Relaxed structures from a DFT study of P on Al's site in GaAl7N8 (Cm)

They can include metastable forms and reference structures, such as a clean host or a free molecule. Learned potentials proposed many of the starting structures, and made any amorphous part.

A periodic cell (Al27Ga4N32P, charge -4), relaxed in r2SCAN:
64
Lattice="-5.0094 -6.2314 -5.3961 5.0094 -6.2314 5.3961 -5.0098 -6.2314 5.3975" pbc="T T T"
Al -5.076 -7.676 -2.709
N -4.399 -9.319 -1.903
Al -2.508 -9.323 -1.828
Al -2.334 -6.225 -1.804
Al -2.408 -3.119 -1.796
N -4.112 -6.497 -1.634
Ga -5.013 -9.298 -0.067
N -6.928 -9.314 -0.018
N -1.912 -9.349 -0.021
N -1.884 -6.236 0.05
N -1.869 -3.152 0.048
Al -0.003 -3.083 0.036
Ga 0 -12.407 0.063
N -4.487 -10.933 0.755
Al -2.584 -10.907 0.849
Al -7.433 -10.916 0.894
N 0.597 -7.855 0.929
N -4.389 -7.756 0.926
Al -2.506 -7.795 0.904
Al -2.507 -4.69 0.913
N 0.617 -4.624 0.922
N 0.628 -1.572 0.933
N -2.682 -10.836 2.643
N -1.983 -14.149 2.68
N -6.85 -14.045 2.673
Al -4.978 -14.028 2.676
N -6.772 -10.905 2.691
Al -4.708 -10.899 2.678
Al -5.018 -7.766 2.686
N -1.897 -7.802 2.707
Al 0.02 -7.799 2.712
N -1.919 -4.703 2.717
Al -0.021 -4.637 2.687
P -0.375 -11.504 3.058
N -4.456 -15.576 3.543
N -4.402 -6.246 3.522
N 0.58 -6.168 3.533
Al -2.572 -15.629 3.615
N -4.407 -12.547 3.614
Al -2.408 -12.468 3.583
Al -2.585 -9.323 3.603
Al 2.473 -6.265 3.572
Al -2.526 -6.247 3.614
N -4.497 -9.241 3.667
N 0.869 -8.964 3.74
Al -0.051 -12.424 5.329
Ga -0.002 -9.406 5.287
Al 0.002 -6.269 5.334
Al -4.993 -15.607 5.374
Ga -4.967 -12.479 5.421
N -1.976 -9.364 5.395
N -1.872 -6.292 5.376
N 3.029 -6.252 5.377
N -1.984 -12.511 5.504
N -4.16 -17.081 5.897
Al -2.526 -14.06 6.333
Al -2.511 -10.924 6.311
N 0.613 -10.945 6.323
Al -2.493 -7.794 6.309
Al 2.463 -7.83 6.287
N 0.595 -7.744 6.318
N -1.861 -14.004 8.076
N -1.91 -10.908 8.108
Al -0.008 -10.917 8.097

A periodic cell (Al27Ga4N32P, charge -3, atomic moments summing to 0.6 μB), relaxed in r2SCAN:
64
Lattice="-5.0094 -6.2314 -5.3961 5.0094 -6.2314 5.3961 -5.0098 -6.2314 5.3975" pbc="T T T"
Al -5.049 -7.698 -2.716
N -4.389 -9.306 -1.884
Al -2.496 -9.313 -1.822
Al -2.323 -6.211 -1.789
Al -2.4 -3.092 -1.797
N -4.132 -6.465 -1.633
Ga -5.021 -9.292 -0.052
N -6.948 -9.314 -0.01
N -1.903 -9.332 -0.016
N -1.863 -3.118 0.049
Al 0.009 -3.073 0.038
Ga 0.003 -12.406 0.059
N -1.887 -6.219 0.056
N -4.487 -10.916 0.771
Al -2.593 -10.886 0.841
Al -7.455 -10.895 0.932
Al -2.488 -7.784 0.915
N 0.617 -7.817 0.931
N -4.374 -7.749 0.942
Al -2.49 -4.66 0.915
N 0.636 -4.614 0.924
N 0.64 -1.561 0.933
N -2.651 -10.815 2.642
N -1.959 -14.097 2.692
N -6.851 -14.027 2.685
Al -4.976 -14.023 2.695
N -6.773 -10.886 2.707
Al -4.719 -10.874 2.683
N -1.883 -7.78 2.713
Al 0.035 -7.773 2.716
Al -5.006 -7.738 2.707
N -1.899 -4.672 2.714
Al -0.001 -4.626 2.693
P -0.313 -11.525 3.039
N -4.431 -15.575 3.586
Al -2.543 -15.598 3.61
N -4.41 -12.524 3.611
Al -2.455 -12.442 3.552
Al -2.577 -9.298 3.607
N -4.381 -6.207 3.552
Al -2.498 -6.223 3.61
N 0.59 -6.157 3.554
Al 2.483 -6.237 3.576
N -4.489 -9.224 3.668
N 0.85 -9.005 3.704
Ga 0.017 -9.37 5.301
Al -4.988 -15.583 5.409
Ga -4.969 -12.456 5.423
N -1.921 -12.477 5.434
Al 0.012 -12.429 5.401
N -1.954 -9.338 5.391
N -1.891 -6.25 5.389
Al -0.006 -6.246 5.351
N 3.038 -6.227 5.38
N -4.259 -17.07 6.125
Al -2.507 -14.023 6.313
Al -2.488 -10.899 6.293
N 0.629 -10.918 6.335
Al -2.483 -7.776 6.312
Al 2.475 -7.799 6.29
N 0.601 -7.732 6.329
N -1.853 -13.97 8.066
N -1.898 -10.892 8.096
Al 0.002 -10.893 8.107

A periodic cell (Al27Ga4N32P, charge -1, atomic moments summing to 0.5 μB), relaxed in r2SCAN:
64
Lattice="-5.0094 -6.2314 -5.3961 5.0094 -6.2314 5.3961 -5.0098 -6.2314 5.3975" pbc="T T T"
Ga -4.989 -6.205 -5.358
Al -4.987 -7.755 -2.67
N -4.391 -9.358 -1.864
Al -2.505 -9.34 -1.816
Al -2.458 -6.228 -1.807
Al -2.311 -3.135 -1.808
N -4.298 -6.351 -1.724
N -1.941 -12.426 0.01
N -6.965 -9.315 -0.009
Ga -5.026 -9.308 -0.036
N -1.914 -9.345 -0.011
Al 0.002 -9.314 0.017
Al -4.98 -6.233 -0.029
N -1.952 -6.225 0.035
Ga -0.025 -6.226 0.015
N -1.902 -3.1 0.042
Al -0.011 -3.084 0.045
N -4.507 -10.936 0.788
Al -7.345 -10.904 0.939
Al -2.614 -10.88 0.886
N 0.77 -10.825 0.931
Al -2.515 -7.79 0.909
N 0.631 -7.798 0.917
Al -2.506 -4.666 0.912
N 0.624 -4.628 0.917
N 0.62 -1.563 0.941
N -4.401 -7.756 0.951
P -0.024 -10.484 2.472
Al -5.028 -14.058 2.691
N -6.901 -14.046 2.673
N -1.896 -14.008 2.706
N -6.766 -10.923 2.717
Al -4.737 -10.923 2.705
N -2.698 -10.907 2.705
N -1.912 -7.786 2.713
Al -0.006 -7.814 2.663
Al -5.022 -7.739 2.717
N -1.896 -4.663 2.706
Al 0.006 -4.678 2.696
N 0.796 -9.329 3.527
N -4.418 -15.599 3.601
Al -2.513 -15.567 3.594
N -4.47 -12.587 3.618
Al -2.573 -12.48 3.607
Al -2.619 -9.323 3.588
N 0.591 -6.257 3.566
N -4.387 -6.19 3.585
Al -2.494 -6.218 3.597
Al 2.495 -6.223 3.591
N -4.523 -9.238 3.667
N -1.891 -12.451 5.383
Ga 0.023 -9.37 5.361
N -1.936 -9.345 5.357
N -1.906 -6.252 5.383
Al -0.016 -6.257 5.354
Al -2.494 -13.994 6.298
Al -2.492 -10.903 6.278
N 0.611 -10.934 6.321
Al -2.499 -7.791 6.295
N 0.618 -7.769 6.293
Al 2.513 -7.767 6.313
N -1.891 -13.982 8.089
N -1.906 -10.904 8.085
Al -0.009 -10.899 8.097

A periodic cell (Al27Ga4N32P, charge +1, atomic moments summing to 0.7 μB), relaxed in r2SCAN:
64
Lattice="-5.0094 -6.2314 -5.3961 5.0094 -6.2314 5.3961 -5.0098 -6.2314 5.3975" pbc="T T T"
Al -4.995 -7.854 -2.684
Al -7.514 -9.355 -1.8
N -4.381 -9.401 -1.826
Al -2.487 -9.354 -1.816
Al -2.486 -6.28 -1.788
Al -2.473 -3.138 -1.813
N -4.337 -6.435 -1.702
N -6.929 -12.45 0.019
N -1.957 -12.457 0.006
Ga -0.022 -12.484 0.025
N -6.98 -9.358 0.013
Ga -5.014 -9.353 0.006
N -1.906 -9.332 -0.008
Al -4.989 -6.268 0.03
N -1.924 -6.235 0.006
N -1.914 -3.12 -0.012
Al 0.005 -3.124 0.006
Al -7.496 -10.906 0.939
N -4.389 -10.946 0.933
Al -2.512 -10.883 0.853
Al -2.515 -7.782 0.902
N 0.621 -7.798 0.907
Al -2.492 -4.681 0.902
N 0.62 -4.641 0.923
N 0.617 -1.595 0.928
N 0.546 -10.814 1.034
N -4.404 -7.783 0.966
N -6.868 -14.038 2.69
Al -4.978 -14.027 2.686
N -1.888 -14.033 2.691
N -6.91 -10.932 2.719
Al -5.008 -10.913 2.703
N -1.781 -10.835 2.66
P -0.04 -10.8 2.659
Al -5.013 -7.792 2.73
N -1.906 -7.77 2.7
Al -0.024 -7.74 2.656
N -1.898 -4.672 2.699
Al 0.001 -4.694 2.7
N -4.332 -12.455 3.532
N 0.561 -9.387 3.452
N -4.407 -15.586 3.604
Al -2.438 -12.48 3.596
N -4.409 -9.362 3.602
Al -2.521 -9.292 3.603
N -4.392 -6.221 3.598
Al -2.495 -6.214 3.608
N 0.593 -6.25 3.602
Al 2.497 -6.236 3.591
Al -5.026 -15.517 5.378
N -1.887 -12.462 5.394
Ga -4.991 -12.443 5.373
N -1.954 -9.35 5.385
Ga -0.018 -9.378 5.402
Al 0 -6.238 5.399
Al -2.497 -14.014 6.302
Al -2.499 -10.913 6.301
N 0.621 -10.949 6.313
Al -2.495 -7.789 6.31
N 0.617 -7.784 6.284
Al 2.509 -7.8 6.294
N -1.91 -14.031 8.107
N -1.893 -10.921 8.094
Al 0.003 -10.91 8.1

A periodic cell (Al27Ga4N32P, charge -1, atomic moments summing to 0.5 μB), relaxed in r2SCAN:
64
Lattice="-5.0094 -6.2314 -5.3961 5.0094 -6.2314 5.3961 -5.0098 -6.2314 5.3975" pbc="T T T"
Ga -5.011 -6.241 -5.379
Al -5.009 -7.738 -2.72
N -4.378 -9.301 -1.86
Al -2.482 -9.334 -1.795
N -4.223 -6.234 -1.8
Al -2.325 -6.197 -1.798
Al -2.403 -3.102 -1.799
N -1.961 -12.443 -0.007
N -1.88 -9.361 0.022
N -6.972 -9.315 -0.002
Ga -5.031 -9.303 -0.037
Al -4.961 -6.193 -0.009
N -1.942 -6.226 0.047
Ga -0.003 -6.238 0.049
N -1.893 -3.1 0.049
Al -0.008 -3.09 0.031
Al 0.037 -9.355 0.051
N -4.503 -10.918 0.79
Al -2.612 -10.898 0.885
Al -2.487 -7.798 0.927
N 0.63 -7.824 0.946
N -4.382 -7.734 0.913
Al -2.496 -4.654 0.922
N 0.633 -4.63 0.924
N 0.639 -1.582 0.929
Al -7.358 -10.896 0.955
N 0.746 -10.902 0.984
P -0.03 -11.295 2.542
Al -5.009 -14.051 2.717
N -6.887 -14.033 2.699
N -1.907 -14.011 2.72
N -6.754 -10.88 2.725
Al -4.731 -10.876 2.71
N -2.702 -10.855 2.701
N -1.886 -7.788 2.717
Al 0.03 -7.813 2.726
Al -5.019 -7.73 2.703
N -1.885 -4.654 2.715
Al 0.016 -4.647 2.705
N -4.412 -15.604 3.632
Al -2.512 -15.571 3.603
N -4.472 -12.555 3.633
Al -2.574 -12.449 3.585
Al -2.603 -9.299 3.614
N 0.755 -9.251 3.608
N -4.373 -6.19 3.568
Al -2.479 -6.22 3.603
N 0.592 -6.212 3.578
Al 2.488 -6.218 3.584
N -4.506 -9.206 3.667
Ga 0.028 -9.337 5.347
N -1.868 -12.44 5.363
N -1.937 -9.336 5.383
N -1.904 -6.244 5.399
Al -0.011 -6.246 5.37
Al -2.492 -13.989 6.297
Al -2.482 -10.889 6.283
N 0.621 -10.915 6.328
Al -2.486 -7.791 6.307
Al 2.501 -7.772 6.312
N 0.613 -7.744 6.339
N -1.884 -13.966 8.074
N -1.898 -10.893 8.092
Al 0 -10.894 8.102

A periodic cell (Al27Ga4N32P, charge -3, atomic moments summing to 0.6 μB), relaxed in r2SCAN:
64
Lattice="-5.0094 -6.2314 -5.3961 5.0094 -6.2314 5.3961 -5.0098 -6.2314 5.3975" pbc="T T T"
Al -4.975 -7.787 -2.681
N -4.392 -9.405 -1.892
Al -2.511 -9.32 -1.832
Al -2.455 -6.236 -1.811
Al -2.295 -3.122 -1.8
N -4.207 -6.567 -1.642
Ga -5.025 -9.295 -0.063
Al -4.982 -6.217 -0.066
Ga 0.007 -12.419 0.028
N -6.956 -9.302 -0.018
N -1.931 -9.324 -0.026
N -1.924 -6.198 0.029
Ga -0.008 -6.241 0.02
Al -0.002 -9.361 0.052
N -1.848 -3.099 0.053
N -4.503 -10.926 0.756
Al -2.61 -10.887 0.828
Al -7.445 -10.897 0.922
N -4.415 -7.76 0.945
Al -2.54 -7.755 0.885
N 0.632 -7.814 0.921
Al -2.499 -4.652 0.905
N 0.629 -4.64 0.914
N 0.615 -1.566 0.927
N -2.682 -10.943 2.628
N -6.873 -14.041 2.657
Al -5.015 -14.039 2.691
N -1.889 -14.008 2.7
N -6.774 -10.917 2.697
Al -4.727 -10.917 2.674
Al -0.059 -7.878 2.668
Al -4.985 -7.755 2.708
N -1.975 -7.684 2.681
Al -0.011 -4.702 2.682
N -1.91 -4.637 2.706
P -0.342 -10.268 2.943
Al -2.48 -9.333 3.539
N 0.575 -6.26 3.541
N -4.429 -15.575 3.582
Al -2.532 -15.554 3.599
N -4.451 -12.565 3.621
Al -2.543 -12.469 3.593
N -4.461 -9.261 3.646
N -4.409 -6.2 3.554
Al -2.531 -6.181 3.603
Al 2.479 -6.244 3.563
N 0.899 -9.145 3.683
Al -0.015 -6.253 5.336
N -1.902 -12.445 5.385
Ga 0.002 -9.357 5.378
Al -4.974 -9.322 5.42
N -1.974 -9.313 5.409
N -1.896 -6.244 5.376
N 3.045 -6.216 5.369
N -4.253 -17.101 6.123
Al -2.494 -14.002 6.303
Al -2.495 -10.892 6.279
N 0.618 -10.93 6.322
Al -2.511 -7.76 6.298
Al 2.516 -7.77 6.301
N 0.628 -7.737 6.319
N -1.85 -13.982 8.073
N -1.907 -10.904 8.083
Al -0.009 -10.895 8.099

A periodic cell (Al55Ga8N64P, charge +2), relaxed in r2SCAN:
128
Lattice="-10.0192 -6.2314 0.0014 10.0192 -6.2314 -0.0014 -0.0004 -6.2314 10.7936" pbc="T T T"
N 3.036 -9.357 0.005
N -1.891 -9.346 0.008
Al -0.005 -9.314 0.008
N -6.921 -6.224 0.011
N 3.12 -6.23 0.005
Al 5.025 -6.229 0.003
N 8.073 -6.235 0.001
N -1.895 -3.114 0.003
N 3.064 -3.119 -0.001
Al -2.481 -10.901 0.865
Al 2.558 -10.91 0.928
Al -7.496 -7.793 0.902
N -4.397 -7.757 0.925
Al -2.508 -7.783 0.9
N 0.624 -7.82 0.923
Al 2.518 -7.78 0.902
N 5.62 -7.759 0.924
Al 7.508 -7.803 0.9
N -4.392 -4.706 0.92
Al -2.497 -4.67 0.902
Al 2.509 -4.678 0.903
N 5.664 -4.705 0.941
N 0.617 -4.641 0.93
N 0.627 -1.59 0.921
N 0.567 -10.877 1.111
N -1.694 -10.903 2.702
P 0.001 -10.897 2.695
N 3.146 -10.908 2.699
N -6.914 -7.778 2.706
Al -5 -7.792 2.701
N -1.891 -7.798 2.697
Al -0.012 -7.784 2.667
N 3.101 -7.795 2.707
Al 5.017 -7.784 2.701
N 8.13 -7.789 2.696
Al -4.969 -4.674 2.7
N -1.894 -4.669 2.7
Al 0.005 -4.672 2.704
N 3.111 -4.678 2.701
Al 5.004 -4.674 2.699
Al -0.012 -1.571 2.664
N 0.546 -12.286 3.494
N 0.573 -9.515 3.469
N 5.667 -6.216 3.549
Al -2.474 -12.498 3.617
Al 2.555 -12.442 3.58
N -4.384 -9.361 3.589
Al 2.572 -9.368 3.587
Al 7.51 -9.352 3.597
Al -7.495 -9.346 3.601
Al -2.497 -9.312 3.614
N 5.607 -9.339 3.596
N 0.591 -6.261 3.596
N -4.379 -6.238 3.56
Al -2.484 -6.226 3.601
Al 2.498 -6.233 3.597
N 0.626 -3.087 3.56
Ga -5.008 -12.458 5.396
N -1.893 -12.459 5.396
N 3.037 -12.46 5.382
Al -0.008 -12.438 5.427
Ga -0.019 -9.365 5.435
N -6.906 -9.346 5.395
Al -5.001 -9.35 5.399
N -1.95 -9.35 5.395
N 3.094 -9.35 5.386
Al 5.017 -9.345 5.397
N 8.061 -9.347 5.394
Ga 10.009 -9.35 5.398
Ga -5.01 -6.232 5.397
N -1.904 -6.232 5.398
Al -0.002 -6.229 5.399
N 3.059 -6.231 5.39
Al -2.502 -14.024 6.31
N 0.617 -13.976 6.295
Al 2.515 -14.025 6.301
Al -7.503 -10.901 6.304
N -4.391 -10.871 6.319
Al -2.507 -10.909 6.315
N 0.622 -10.934 6.322
Al 2.518 -10.902 6.31
N 5.619 -10.873 6.316
Al 7.515 -10.909 6.304
N -4.395 -7.822 6.317
Al -2.504 -7.778 6.311
N 0.619 -7.767 6.297
Al 2.519 -7.79 6.301
N 5.624 -7.818 6.315
N 0.619 -4.706 6.32
Al -0.001 -17.137 8.098
Al -5.004 -14.022 8.1
N -1.887 -14.015 8.097
Al 0.011 -14.021 8.097
N 3.112 -14.025 8.096
N -6.904 -10.901 8.098
Al -5.004 -10.903 8.099
N -1.89 -10.909 8.098
Al 0.009 -10.907 8.111
N 3.119 -10.902 8.096
Al 5.018 -10.903 8.099
N 8.123 -10.909 8.097
Al -5.005 -7.791 8.1
N -1.888 -7.788 8.098
Al 0.01 -7.786 8.098
N 3.113 -7.793 8.096
Al -2.482 -15.576 8.985
N 0.595 -15.592 9.018
Al 2.503 -15.581 8.987
Al -7.485 -12.46 8.993
N -4.417 -12.463 8.995
Al -2.512 -12.462 8.989
N 0.633 -12.467 8.956
Al 2.53 -12.461 8.994
N 5.609 -12.463 8.998
Al 7.508 -12.465 8.98
N -4.384 -9.346 8.958
Al -2.487 -9.348 8.995
N 0.598 -9.342 8.993
Al 2.503 -9.349 8.989
N 5.643 -9.347 8.959
N 0.632 -6.218 8.978
Al -4.999 -12.462 10.792
N -1.951 -12.463 10.791
Ga 0 -12.455 10.785
Ga -5.01 -9.35 10.789
Al 0.01 -9.356 10.789
Ga 5.016 -9.35 10.791
Ga -0.015 -6.274 10.788

A periodic cell (Al55Ga8N64P), relaxed in r2SCAN:
128
Lattice="-10.0192 -6.2314 0.0014 10.0192 -6.2314 -0.0014 -0.0004 -6.2314 10.7936" pbc="T T T"
Ga -0.001 -12.453 0.023
N -1.882 -9.373 0.015
Al 0.012 -9.355 0.027
N -1.931 -6.242 0
Ga 0.026 -6.229 0
N 8.079 -6.207 0.009
N -1.874 -3.106 0.005
Al 0.037 -3.117 0.002
N 5.506 -4.705 0.791
Al -2.624 -10.9 0.891
Al 2.631 -10.911 0.919
Al -7.5 -7.776 0.9
N -4.372 -7.762 0.924
Al -2.478 -7.81 0.916
N 0.625 -7.836 0.922
Al 2.516 -7.8 0.898
Al 7.538 -7.776 0.914
N 5.643 -7.75 0.922
N -4.353 -4.706 0.912
Al -2.459 -4.671 0.903
Al 2.572 -4.679 0.922
N 0.652 -4.642 0.923
N 0.627 -1.573 0.92
N 0.727 -10.874 1.052
Al -4.757 -10.907 2.702
N -2.728 -10.894 2.699
P 0.073 -10.902 2.698
N 3.217 -10.91 2.698
Al -9.99 -7.769 2.69
N -6.904 -7.764 2.684
Al -5.013 -7.761 2.699
N -1.864 -7.819 2.714
Al 0.029 -7.815 2.692
N 3.11 -7.81 2.684
Al 5.001 -7.817 2.696
N 8.154 -7.762 2.71
Al -4.92 -4.677 2.7
N -1.858 -4.668 2.702
Al 0.049 -4.671 2.701
N 3.186 -4.679 2.701
N 0.701 -12.344 3.535
N 0.727 -9.468 3.5
Al -2.599 -12.465 3.6
Al 2.608 -12.444 3.586
Al -7.423 -9.358 3.587
Al 2.63 -9.37 3.59
N 5.643 -9.356 3.595
Al -2.624 -9.331 3.602
Al 7.546 -9.336 3.59
N 0.63 -6.258 3.592
N 5.529 -6.342 3.629
N -4.34 -6.226 3.56
Al -2.446 -6.238 3.596
Al 2.565 -6.221 3.581
N 0.666 -3.089 3.554
N -4.523 -9.238 3.665
N -1.882 -12.455 5.372
N 3.092 -12.462 5.395
Al 0.013 -12.434 5.384
Ga 0 -9.371 5.382
Ga -9.997 -9.343 5.387
N -6.93 -9.346 5.424
Al -5.033 -9.331 5.426
N -1.938 -9.349 5.374
N 3.146 -9.349 5.399
Al 5.06 -9.344 5.4
N 8.088 -9.344 5.393
Ga -4.964 -6.236 5.4
N -1.874 -6.234 5.4
Al 0.034 -6.237 5.391
N 3.031 -6.233 5.415
Ga 4.976 -6.245 5.427
Al -2.478 -14.012 6.299
N 0.624 -13.966 6.299
Al 2.519 -14.017 6.3
Al -7.512 -10.902 6.314
N -4.391 -10.87 6.318
Al -2.5 -10.907 6.286
N 0.644 -10.934 6.309
Al 2.544 -10.902 6.301
N 5.654 -10.873 6.322
Al 7.546 -10.908 6.302
N -4.371 -7.821 6.337
Al -2.479 -7.788 6.303
N 0.626 -7.781 6.302
Al 2.521 -7.8 6.301
N 5.65 -7.823 6.334
N 0.616 -4.705 6.327
Al -4.989 -14.023 8.096
N -1.872 -14.021 8.097
Al 0.021 -14.022 8.096
N 3.12 -14.029 8.094
Al -10.009 -10.907 8.107
N -6.889 -10.903 8.103
Al -4.986 -10.904 8.099
N -1.882 -10.909 8.085
Al 0.015 -10.907 8.09
N 3.129 -10.902 8.096
Al 5.035 -10.903 8.1
N 8.136 -10.91 8.101
Al -4.992 -7.794 8.097
N -1.874 -7.781 8.099
Al 0.02 -7.786 8.099
N 3.123 -7.793 8.095
N 0.635 -12.463 8.948
N 5.652 -9.338 8.944
Al -2.474 -15.58 8.998
N 0.611 -15.59 9.019
Al 2.52 -15.584 8.992
Al -7.472 -12.462 8.998
N -4.392 -12.464 8.99
Al -2.487 -12.466 8.987
Al 2.528 -12.466 8.986
N 5.615 -12.475 8.98
Al 7.516 -12.462 8.992
N -4.36 -9.348 8.954
Al -2.463 -9.345 8.992
N 0.602 -9.348 8.985
Al 2.503 -9.348 8.983
N 0.644 -6.222 8.982
N 3.089 -15.583 10.787
N -6.872 -12.463 10.792
Al -4.961 -12.469 10.79
N 3.086 -12.489 10.78
Al 4.982 -12.481 10.762
Ga -4.97 -9.342 10.788
N 3.03 -9.328 10.778
Ga 4.975 -9.325 10.762

A periodic cell (Al55Ga8N64P, charge -2), relaxed in r2SCAN:
128
Lattice="-10.0192 -6.2314 0.0014 10.0192 -6.2314 -0.0014 -0.0004 -6.2314 10.7936" pbc="T T T"
N 3.113 -9.349 0.003
N 8.087 -6.201 0.012
Ga -4.967 -3.109 0.002
N -1.877 -3.107 0.004
Al 0.038 -3.111 0.01
Ga 0.023 -12.449 0.056
Al -0.03 -9.331 0.107
N 5.52 -4.7 0.797
Al -2.608 -10.877 0.887
N 0.769 -10.852 0.881
Al 2.615 -10.92 0.923
Al -7.504 -7.78 0.917
N -4.385 -7.755 0.922
Al -2.499 -7.796 0.911
N 0.662 -7.764 0.881
Al 2.532 -7.79 0.898
Al 7.555 -7.771 0.922
N 5.658 -7.746 0.92
N -4.363 -4.709 0.923
Al -2.47 -4.668 0.909
Al 2.573 -4.681 0.928
N 0.652 -4.634 0.921
N 0.624 -1.59 0.936
P -0.132 -10.401 2.418
Al -0.013 -7.875 2.633
Al -4.746 -10.922 2.711
N -2.704 -10.91 2.7
N 3.179 -10.943 2.716
N -6.875 -7.798 2.676
Al -5.011 -7.769 2.707
N -1.921 -7.77 2.708
N 3.147 -7.816 2.679
Al 5.026 -7.819 2.702
N 8.147 -7.795 2.708
Al -4.961 -4.693 2.714
N -1.87 -4.673 2.697
Al 0.038 -4.719 2.698
N 3.198 -4.698 2.703
Al -9.968 -7.809 2.751
Al -2.53 -12.475 3.605
Al 2.508 -12.508 3.621
Al -7.448 -9.37 3.583
Al 2.627 -9.375 3.599
N 5.638 -9.372 3.6
Al -2.604 -9.323 3.583
N 0.782 -9.307 3.571
Al 7.545 -9.347 3.59
N 0.611 -6.284 3.573
N 5.569 -6.349 3.635
N -4.353 -6.227 3.574
Al -2.467 -6.224 3.601
Al 2.54 -6.244 3.569
N 0.657 -3.2 3.555
N -4.504 -9.252 3.667
N 0.753 -12.768 3.784
N -1.89 -12.464 5.4
Al 0.034 -12.504 5.391
N 3.123 -12.471 5.43
N -6.932 -9.353 5.424
N -1.928 -9.355 5.365
Ga 0.028 -9.399 5.361
N 3.163 -9.355 5.415
Al 5.064 -9.352 5.407
Ga -9.978 -9.348 5.389
Al -5.034 -9.334 5.423
N 8.089 -9.349 5.395
Al 0.038 -6.256 5.375
Ga -4.97 -6.24 5.412
N -1.876 -6.237 5.401
N 3.031 -6.241 5.408
Ga 4.983 -6.249 5.419
Al -2.476 -14.014 6.301
Al 2.494 -14.022 6.305
N 0.643 -10.956 6.32
Al -7.522 -10.909 6.313
N -4.394 -10.872 6.324
Al -2.493 -10.912 6.279
Al 2.538 -10.918 6.296
N 5.668 -10.876 6.33
Al 7.558 -10.911 6.304
N -4.36 -7.832 6.341
Al -2.469 -7.799 6.297
N 0.623 -7.79 6.312
Al 2.514 -7.809 6.298
N 5.648 -7.827 6.337
N 0.61 -4.729 6.339
N 0.611 -14.024 6.393
Al 0.014 -17.132 8.127
Al -5 -14.022 8.094
N -1.895 -14.014 8.103
Al 0.004 -14.039 8.139
N 3.125 -14.037 8.106
N -6.901 -10.901 8.108
Al -4.998 -10.9 8.101
N -1.887 -10.905 8.085
Al 0.014 -10.909 8.082
N 3.127 -10.905 8.099
Al 5.029 -10.908 8.097
N 8.133 -10.908 8.103
Al -4.994 -7.799 8.099
N -1.874 -7.783 8.1
Al 0.023 -7.787 8.098
N 3.116 -7.792 8.095
N 0.632 -12.455 8.946
N 5.631 -9.34 8.937
Al -2.494 -15.574 8.984
N 0.588 -15.584 9.049
Al 2.492 -15.582 9.016
Al -7.487 -12.464 9.004
N -4.402 -12.461 8.99
Al -2.498 -12.46 8.986
Al 2.525 -12.47 8.986
N 5.623 -12.477 8.979
Al 7.529 -12.461 8.998
N -4.355 -9.351 8.957
N 0.598 -9.352 8.988
Al 2.5 -9.352 8.985
Al -2.461 -9.346 8.993
N 0.636 -6.234 8.984
N -1.94 -15.572 10.77
N -6.868 -12.474 10.788
Al -4.973 -12.467 10.793
N -1.94 -12.459 10.787
N 3.108 -12.478 10.775
Al 4.996 -12.477 10.765
Ga 0.026 -12.435 10.782
N 3.03 -9.332 10.778
Ga 4.973 -9.323 10.766
